Relaxed point defects in Fe3Mn2GeSi2 (Cmcm)

Each is one defect in a periodic cell, named by the atoms that it adds and removes. Nearby atoms may have rearranged, and its site needn't be the most stable one. Unless it was free, the lattice is the bulk crystal's, which may come from another functional.

One interstitial H atom (Fe18Ge6HMn12Si12, net moment 72.6 μB), relaxed in r2SCAN with the lattice free:
49
Lattice="5.8846 3.5304 4.7164 -11.7692 0 0 0 -0.0366 14.1761" pbc="T T T"
Ge -5.883 0.667 1.18
Mn -10.384 0.748 3.529
Mn -1.382 0.748 3.529
Fe -5.883 1.753 3.539
Si -8.209 2.044 3.542
Si -3.557 2.044 3.542
Fe -2.066 3.494 4.716
Fe 2.069 3.494 4.716
Ge -5.883 0.674 5.917
Si -2.348 1.426 5.912
Si 2.352 1.426 5.912
Fe 0.002 1.644 5.854
Mn -4.52 2.74 5.894
Mn 4.523 2.74 5.894
Fe -2.071 3.5 7.079
Fe 2.074 3.5 7.079
Mn -10.404 0.715 8.275
Mn -1.361 0.715 8.275
Fe -5.883 1.811 8.315
Si -8.233 2.029 8.257
Si -3.533 2.029 8.257
Ge 0.002 2.782 8.252
H -5.883 3.493 9.443
Fe -2.065 3.493 9.443
Fe 2.069 3.493 9.443
Ge -5.883 0.646 10.65
Si -2.324 1.411 10.627
Si 2.328 1.411 10.627
Fe 0.002 1.702 10.63
Mn -4.499 2.707 10.64
Mn 4.502 2.707 10.64
Fe -2.071 3.486 11.807
Fe 2.074 3.486 11.807
Mn -10.404 0.715 12.99
Mn -1.362 0.715 12.99
Fe -5.883 1.743 13
Si -8.22 2.017 12.997
Si -3.546 2.017 12.997
Ge 0.002 2.788 12.989
Fe -2.066 3.492 14.169
Fe 2.069 3.492 14.169
Si -2.335 1.402 15.348
Si 2.339 1.402 15.348
Fe 0.002 1.675 15.345
Mn -4.52 2.704 15.355
Mn 4.523 2.704 15.355
Fe -2.08 3.475 16.531
Fe 2.084 3.475 16.531
Ge 0.002 2.772 17.695
